Relaxed crystal structures

Ba2MnB6O12 (R-3), relaxed in r2SCAN+U:
{"group": "R-3", "cell": {"a": 7.118, "c": 16.92}, "sites": [["Ba", "6c", 0, 0, 0.2105], ["Mn", "3a", 0, 0, 0], ["B", "18f", 0.0522, 0.2217, 0.5874], ["O", "18f", 0.0022, 0.7598, 0.0828], ["O", "18f", 0.0497, 0.2133, 0.4113]]}
